Relaxed crystal structures

MnScO4 (I41/amd), relaxed in r2SCAN+U:
{"group": "I4_1/amd", "origin": 2, "cell": {"a": 6.775, "c": 6.013}, "sites": [["Sc", "4a", 0, 0.75, 0.125], ["Mn", "4b", 0, 0.25, 0.375], ["O", "16h", 0, 0.0631, 0.1906]]}

Ca2MnGaO5 (Ima2), relaxed in r2SCAN+U:
{"group": "Ima2", "cell": {"a": 14.936, "b": 5.555, "c": 5.318}, "sites": [["Ca", "8c", 0.1091, 0.0272, 0.495], ["Mn", "4a", 0, 0, 0.0067], ["Ga", "4b", 0.25, 0.9322, 0.9639], ["O", "8c", 0.9867, 0.2541, 0.2551], ["O", "8c", 0.1438, 0.072, 0.0436], ["O", "4b", 0.25, 0.8772, 0.6113]]}

Ba2MnGaO5 (Imma), relaxed in r2SCAN+U:
{"group": "Imma", "cell": {"a": 5.728, "b": 15.828, "c": 5.838}, "sites": [["Ba", "8h", 0, 0.1185, 0.4988], ["Mn", "4a", 0, 0, 0], ["Ga", "4e", 0, 0.25, 0.0537], ["O", "4c", 0.25, 0.25, 0.25], ["O", "8g", 0.25, 0.0065, 0.25], ["O", "8h", 0, 0.1429, 0.9376]]}

Sr2MnAlO5 (Ima2), relaxed in r2SCAN+U:
{"group": "Ima2", "cell": {"a": 15.852, "b": 5.548, "c": 5.356}, "sites": [["Sr", "8c", 0.1144, 0.0156, 0.497], ["Mn", "4a", 0, 0, 0.0001], ["Al", "4b", 0.25, 0.9268, 0.9655], ["O", "8c", 0.9935, 0.2519, 0.2491], ["O", "8c", 0.15, 0.053, 0.016], ["O", "4b", 0.25, 0.8428, 0.645]]}

Sr2MnAlO5 (Ima2), relaxed in HSE06:
{"group": "Ima2", "cell": {"a": 15.919, "b": 5.518, "c": 5.334}, "sites": [["Sr", "8c", 0.1143, 0.0161, 0.497], ["Mn", "4a", 0, 0, 0.0001], ["Al", "4b", 0.25, 0.9259, 0.9632], ["O", "8c", 0.994, 0.2516, 0.2492], ["O", "8c", 0.1503, 0.0513, 0.0158], ["O", "4b", 0.25, 0.8472, 0.6397]]}
